Relaxed surfaces of Co7Ir3 (Amm2)

Miller indices refer to the conventional cell with roughly a = 3.6 Å, b = 3.6 Å, c = 18.1 Å. A slab's termination, or an adsorbate's site, needn't be the most stable one. Unless it was free, the lattice is the bulk crystal's, which may come from another functional.

A (115) slab (35 Co and 15 Ir atoms, net moment 77.5 μB), relaxed in r2SCAN with the first 10 atoms held:
50
Lattice="5.1546 0 0 -1.2583 11.15 0 0 0 22.8598" pbc="T T F"
Ir 1.258 0.583 11.377
Co 3.836 0.568 11.367
Co -0.024 2.882 11.426
Ir 2.553 2.888 11.431
Co 1.283 9.521 11.39
Co 3.86 9.519 11.389
Ir 1.27 5.184 11.478
Co 3.848 5.206 11.493
Co -0.012 7.413 11.477
Co 2.565 7.392 11.462
Ir 1.279 3.579 7.22
Co 3.842 3.614 7.238
Ir 2.564 5.873 7.229
Co -0.017 1.347 7.275
Co 2.523 1.328 7.283
Co -0.015 5.91 7.257
Ir 1.275 8.169 7.287
Co 3.86 8.194 7.336
Co -0.02 10.359 7.348
Co 2.579 10.348 7.351
Co 1.257 2.046 9.254
Ir 3.831 2.075 9.263
Ir -0.013 4.384 9.307
Co 2.561 4.383 9.29
Co 1.289 6.685 9.338
Co -0.004 8.882 9.342
Co 1.268 11.005 9.267
Co 3.878 11.011 9.28
Ir 3.854 6.679 9.357
Co 2.555 8.901 9.354
Ir -0.037 1.398 13.548
Co 1.261 8.037 13.513
Co 3.861 8.03 13.503
Co 0.005 10.245 13.518
Ir 2.578 10.239 13.504
Co 2.541 1.381 13.569
Co 1.254 3.729 13.605
Ir 3.82 3.69 13.6
Co -0.007 5.903 13.578
Co 2.551 5.936 13.586
Co 1.275 6.575 15.511
Co 3.838 6.562 15.509
Co 2.562 8.726 15.522
Ir 1.255 2.192 15.638
Co 3.82 2.158 15.622
Co -0.019 4.438 15.584
Co 2.514 4.437 15.572
Ir -0.024 8.752 15.558
Co 3.854 11.012 15.599
Ir 1.274 11.05 15.635

A (115) slab with O added as an adsorbate (70 Co, 30 Ir and 1 O atoms, net moment 155 μB), relaxed in r2SCAN with the first 60 atoms held:
101
Lattice="10.3091 0 0 -1.2583 11.15 0 0 0 22.8598" pbc="T T F"
Co -0.017 1.347 6.025
Co 2.523 1.328 6.033
Co 5.138 1.347 6.025
Co 7.678 1.328 6.033
Ir 1.279 3.579 5.97
Co 3.842 3.614 5.988
Ir 6.433 3.579 5.97
Co 8.996 3.614 5.988
Co -0.015 5.91 6.007
Ir 2.564 5.873 5.979
Co 5.139 5.91 6.007
Ir 7.718 5.873 5.979
Ir 1.275 8.169 6.037
Ir 6.43 8.169 6.037
Co 3.86 8.194 6.086
Co 9.014 8.194 6.086
Co 2.579 10.348 6.101
Co 7.734 10.348 6.101
Co -0.02 10.359 6.098
Co 5.135 10.359 6.098
Co 1.257 2.046 8.004
Co 6.411 2.046 8.004
Ir 3.831 2.075 8.013
Ir 8.985 2.075 8.013
Co 2.561 4.383 8.04
Co 7.716 4.383 8.04
Co 1.268 11.005 8.017
Co 3.878 11.011 8.03
Co 6.423 11.005 8.017
Co 9.032 11.011 8.03
Ir -0.013 4.384 8.057
Ir 5.142 4.384 8.057
Co 1.289 6.685 8.088
Ir 3.854 6.679 8.107
Co 6.443 6.685 8.088
Ir 9.008 6.679 8.107
Co -0.004 8.882 8.092
Co 2.555 8.901 8.104
Co 5.15 8.882 8.092
Co 7.709 8.901 8.104
Ir 1.258 0.583 10.127
Co 3.836 0.568 10.117
Ir 6.413 0.583 10.127
Co 8.99 0.568 10.117
Co 1.283 9.521 10.14
Co 3.86 9.519 10.139
Co 6.437 9.521 10.14
Co 9.014 9.519 10.139
Co -0.024 2.882 10.176
Ir 2.553 2.888 10.181
Co 5.13 2.882 10.176
Ir 7.708 2.888 10.181
Ir 1.27 5.184 10.228
Co 3.848 5.206 10.243
Ir 6.425 5.184 10.228
Co 9.002 5.206 10.243
Co -0.012 7.413 10.227
Co 2.565 7.392 10.212
Co 5.142 7.413 10.227
Co 7.72 7.392 10.212
Co 9.016 8.026 12.241
Ir 2.578 10.242 12.244
Ir -0.042 1.394 12.29
Co 2.543 1.376 12.308
Ir 5.117 1.396 12.292
Co 7.697 1.381 12.316
Co 6.408 3.724 12.346
Ir 8.975 3.686 12.34
Co 0.007 5.908 12.337
Co 2.55 5.932 12.343
Co 5.127 5.908 12.329
Co 7.7 5.93 12.329
Co 1.263 8.03 12.276
Co 3.861 8.025 12.264
Co 6.413 8.035 12.251
Co 0.003 10.24 12.259
Co 5.156 10.243 12.263
Ir 7.731 10.237 12.252
Co 1.258 3.732 12.361
Ir 3.813 3.691 12.357
Co 6.433 6.574 14.247
Co 8.99 6.555 14.243
Co -0.062 4.403 14.319
Co 5.198 4.416 14.316
Co 7.669 4.439 14.317
Co 3.874 6.583 14.346
Co 7.72 8.722 14.265
Ir -0.044 8.763 14.296
Co 2.571 8.785 14.261
Ir 5.15 8.761 14.296
Co 3.858 11.019 14.343
Co 9 11.014 14.348
Co 3.819 2.139 14.357
Ir 1.241 2.16 14.372
Ir 6.41 2.174 14.382
Co 8.972 2.151 14.365
Co 2.518 4.353 14.404
Co 1.235 6.607 14.358
Ir 1.266 11.045 14.382
Ir 6.434 11.048 14.386
O 2.557 5.875 15.453

A (115) slab with O added as an adsorbate (70 Co, 30 Ir and 1 O atoms, net moment 155.1 μB), relaxed in r2SCAN with the first 60 atoms held:
101
Lattice="10.3091 0 0 -1.2583 11.15 0 0 0 22.8598" pbc="T T F"
Ir 1.255 2.192 5.972
Co 3.82 2.158 5.988
Ir 6.41 2.192 5.972
Co 8.974 2.158 5.988
Co -0.019 4.438 6.025
Co 2.514 4.437 6.038
Co 5.136 4.438 6.025
Co 7.668 4.437 6.038
Co 3.854 11.012 6.011
Co 9.009 11.012 6.011
Ir 1.274 11.05 5.975
Ir 6.429 11.05 5.975
Co 1.275 6.575 6.099
Co 3.838 6.562 6.101
Co 6.429 6.575 6.099
Co 8.993 6.562 6.101
Co 2.562 8.726 6.087
Co 7.716 8.726 6.087
Ir -0.024 8.752 6.051
Ir 5.13 8.752 6.051
Co 2.541 1.381 8.041
Co 7.696 1.381 8.041
Co 1.254 3.729 8.005
Ir 3.82 3.69 8.01
Co 6.409 3.729 8.005
Ir 8.975 3.69 8.01
Co -0.007 5.903 8.032
Co 2.551 5.936 8.024
Co 5.147 5.903 8.032
Co 7.706 5.936 8.024
Ir -0.037 1.398 8.062
Ir 5.118 1.398 8.062
Co 1.261 8.037 8.097
Co 3.861 8.03 8.107
Co 6.415 8.037 8.097
Co 9.016 8.03 8.107
Co 0.005 10.245 8.092
Ir 2.578 10.239 8.106
Co 5.16 10.245 8.092
Ir 7.732 10.239 8.106
Ir 1.27 5.184 10.132
Co 3.848 5.206 10.117
Ir 6.425 5.184 10.132
Co 9.002 5.206 10.117
Co -0.012 7.413 10.133
Co 2.565 7.392 10.148
Co 5.142 7.413 10.133
Co 7.72 7.392 10.148
Ir 1.258 0.583 10.233
Co 3.836 0.568 10.243
Ir 6.413 0.583 10.233
Co 8.99 0.568 10.243
Co -0.024 2.882 10.184
Ir 2.553 2.888 10.179
Co 5.13 2.882 10.184
Ir 7.708 2.888 10.179
Co 1.283 9.521 10.22
Co 3.86 9.519 10.221
Co 6.437 9.521 10.22
Co 9.014 9.519 10.221
Ir 9.005 6.674 12.244
Co 2.554 8.906 12.243
Ir 3.839 2.077 12.334
Co 6.413 2.052 12.348
Ir -0.018 4.39 12.292
Co 2.563 4.38 12.315
Ir 5.138 4.385 12.298
Co 7.716 4.379 12.315
Co 1.285 6.684 12.268
Ir 3.852 6.681 12.254
Co 6.439 6.687 12.262
Co -0.005 8.883 12.277
Co 5.153 8.881 12.254
Co 7.71 8.905 12.271
Co 3.881 11.013 12.324
Co 9.025 11.004 12.343
Co 1.254 2.041 12.368
Ir 9.002 2.077 12.357
Co 1.252 11 12.36
Co 6.438 11 12.35
Co 2.58 10.359 14.247
Co 5.14 1.337 14.33
Co 2.567 1.37 14.312
Co 7.619 1.351 14.309
Co -0.013 5.914 14.343
Co 5.133 5.902 14.35
Co 9.019 8.135 14.261
Ir 1.303 8.161 14.302
Co 3.864 8.198 14.267
Ir 6.416 8.156 14.309
Co 5.127 10.354 14.253
Co -0.023 1.424 14.423
Ir 1.27 3.616 14.375
Co 3.84 3.615 14.365
Ir 6.422 3.592 14.387
Co 8.99 3.632 14.361
Ir 2.573 5.872 14.388
Ir 7.706 5.87 14.376
Co 0.013 10.318 14.366
Co 7.685 10.326 14.365
O 9.003 11.044 15.464

A (115) slab with O added as an adsorbate (70 Co, 30 Ir and 1 O atoms, net moment 155.5 μB), relaxed in r2SCAN with the first 60 atoms held:
101
Lattice="10.3091 0 0 -1.2583 11.15 0 0 0 22.8598" pbc="T T F"
Co -0.017 1.347 6.025
Co 2.523 1.328 6.033
Co 5.138 1.347 6.025
Co 7.678 1.328 6.033
Ir 1.279 3.579 5.97
Co 3.842 3.614 5.988
Ir 6.433 3.579 5.97
Co 8.996 3.614 5.988
Co -0.015 5.91 6.007
Ir 2.564 5.873 5.979
Co 5.139 5.91 6.007
Ir 7.718 5.873 5.979
Ir 1.275 8.169 6.037
Ir 6.43 8.169 6.037
Co 3.86 8.194 6.086
Co 9.014 8.194 6.086
Co 2.579 10.348 6.101
Co 7.734 10.348 6.101
Co -0.02 10.359 6.098
Co 5.135 10.359 6.098
Co 1.257 2.046 8.004
Co 6.411 2.046 8.004
Ir 3.831 2.075 8.013
Ir 8.985 2.075 8.013
Co 2.561 4.383 8.04
Co 7.716 4.383 8.04
Co 1.268 11.005 8.017
Co 3.878 11.011 8.03
Co 6.423 11.005 8.017
Co 9.032 11.011 8.03
Ir -0.013 4.384 8.057
Ir 5.142 4.384 8.057
Co 1.289 6.685 8.088
Ir 3.854 6.679 8.107
Co 6.443 6.685 8.088
Ir 9.008 6.679 8.107
Co -0.004 8.882 8.092
Co 2.555 8.901 8.104
Co 5.15 8.882 8.092
Co 7.709 8.901 8.104
Ir 1.258 0.583 10.127
Co 3.836 0.568 10.117
Ir 6.413 0.583 10.127
Co 8.99 0.568 10.117
Co 1.283 9.521 10.14
Co 3.86 9.519 10.139
Co 6.437 9.521 10.14
Co 9.014 9.519 10.139
Co -0.024 2.882 10.176
Ir 2.553 2.888 10.181
Co 5.13 2.882 10.176
Ir 7.708 2.888 10.181
Ir 1.27 5.184 10.228
Co 3.848 5.206 10.243
Ir 6.425 5.184 10.228
Co 9.002 5.206 10.243
Co -0.012 7.413 10.227
Co 2.565 7.392 10.212
Co 5.142 7.413 10.227
Co 7.72 7.392 10.212
Co 1.257 8.041 12.248
Co 3.855 8.027 12.243
Co 6.417 8.039 12.242
Ir 2.579 10.239 12.248
Ir -0.036 1.394 12.294
Co 2.539 1.374 12.299
Ir 5.123 1.4 12.287
Co 7.698 1.375 12.313
Co 6.407 3.723 12.35
Ir 8.978 3.69 12.343
Co -0.021 5.902 12.303
Co 5.13 5.897 12.349
Co 7.716 5.935 12.311
Co 9.013 8.031 12.251
Co 0.004 10.242 12.261
Co 5.164 10.249 12.253
Ir 7.734 10.238 12.25
Co 1.259 3.729 12.353
Ir 3.827 3.689 12.369
Co 2.568 5.935 12.352
Co 1.227 6.574 14.223
Co 6.459 6.583 14.225
Co 8.993 6.554 14.243
Co -0.031 4.428 14.33
Co 7.666 4.436 14.313
Co 2.556 8.722 14.261
Co 7.718 8.723 14.264
Ir -0.03 8.753 14.304
Ir 5.136 8.763 14.287
Co 3.857 11.003 14.341
Co 9 11.008 14.348
Co 3.819 2.098 14.362
Ir 1.25 2.171 14.377
Ir 6.418 2.179 14.376
Co 8.979 2.159 14.37
Co 2.471 4.399 14.447
Co 3.838 6.604 14.377
Ir 1.265 11.039 14.377
Ir 6.434 11.043 14.386
Co 5.161 4.399 14.473
O 3.789 5.155 15.52
